Relaxed structures: PtAgF6

A uniaxial stress strained PtAgF6 along [1-100]. Positive strain is tensile. The atoms and the rest of the lattice relaxed, so that the only stress is the imposed one.

PtAgF6 (R-3), +1% uniaxial strain along [1-100], relaxed in r2SCAN (VASP):
{"group": "P-1", "cell": {"a": 5.042, "b": 5.094, "c": 5.662, "alpha": 90.19, "beta": 116.06, "gamma": 119.59}, "sites": [["Ag", "1a", 0, 0, 0], ["F", "2i", 0.1695, 0.4477, 0.2676], ["F", "2i", 0.1788, 0.2808, 0.7318], ["F", "2i", 0.4468, 0.8944, 0.731], ["Pt", "1g", 0, 0.5, 0.5]]}

PtAgF6 (R-3), +2% uniaxial strain along [1-100], relaxed in r2SCAN (VASP):
{"group": "P-1", "cell": {"a": 5.019, "b": 5.122, "c": 5.623, "alpha": 90.38, "beta": 115.75, "gamma": 119.15}, "sites": [["Ag", "1a", 0, 0, 0], ["F", "2i", 0.1712, 0.4469, 0.2665], ["F", "2i", 0.1784, 0.281, 0.7323], ["F", "2i", 0.4426, 0.89, 0.7303], ["Pt", "1g", 0, 0.5, 0.5]]}

PtAgF6 (R-3), +2% uniaxial strain along [1-100], relaxed in PBEsol (GPAW):
{"group": "P-1", "cell": {"a": 5.076, "b": 5.171, "c": 5.635, "alpha": 90.46, "beta": 116.33, "gamma": 119.25}, "sites": [["Ag", "1a", 0, 0, 0], ["F", "2i", 0.1624, 0.4406, 0.2676], ["F", "2i", 0.1732, 0.2836, 0.7312], ["F", "2i", 0.4429, 0.8843, 0.7296], ["Pt", "1g", 0, 0.5, 0.5]]}

PtAgF6 (R-3), +3% uniaxial strain along [1-100], relaxed in r2SCAN (VASP):
{"group": "P-1", "cell": {"a": 4.995, "b": 5.149, "c": 5.589, "alpha": 90.59, "beta": 115.45, "gamma": 118.67}, "sites": [["Ag", "1a", 0, 0, 0], ["F", "2i", 0.173, 0.4457, 0.2655], ["F", "2i", 0.1778, 0.281, 0.7327], ["F", "2i", 0.4387, 0.8855, 0.7297], ["Pt", "1g", 0, 0.5, 0.5]]}

PtAgF6 (R-3), +3% uniaxial strain along [1-100], relaxed in PBEsol (GPAW):
{"group": "P-1", "cell": {"a": 5.059, "b": 5.205, "c": 5.605, "alpha": 90.73, "beta": 116.07, "gamma": 118.91}, "sites": [["Ag", "1a", 0, 0, 0], ["F", "2i", 0.1628, 0.4388, 0.2663], ["F", "2i", 0.1726, 0.2844, 0.7313], ["F", "2i", 0.4404, 0.8806, 0.7291], ["Pt", "1g", 0, 0.5, 0.5]]}

PtAgF6 (R-3), +3% uniaxial strain along [1-100], other dimensions held, relaxed in r2SCAN (VASP):
{"group": "P-1", "cell": {"a": 5.064, "b": 5.179, "c": 5.714, "alpha": 63.48, "beta": 63.69, "gamma": 60.73}, "sites": [["Ag", "1a", 0, 0, 0], ["F", "2i", 0.1095, 0.7164, 0.731], ["F", "2i", 0.2763, 0.5606, 0.2681], ["F", "2i", 0.4409, 0.1111, 0.7301], ["Pt", "1h", 0.5, 0.5, 0.5]]}

PtAgF6 (R-3), +3% uniaxial strain along [1-100], other dimensions held, relaxed in PBEsol (GPAW):
{"group": "P-1", "cell": {"a": 5.108, "b": 5.223, "c": 5.705, "alpha": 63.19, "beta": 63.41, "gamma": 60.73}, "sites": [["Ag", "1a", 0, 0, 0], ["F", "2i", 0.1173, 0.7146, 0.7305], ["F", "2i", 0.2767, 0.566, 0.2698], ["F", "2i", 0.4357, 0.1185, 0.7291], ["Pt", "1h", 0.5, 0.5, 0.5]]}
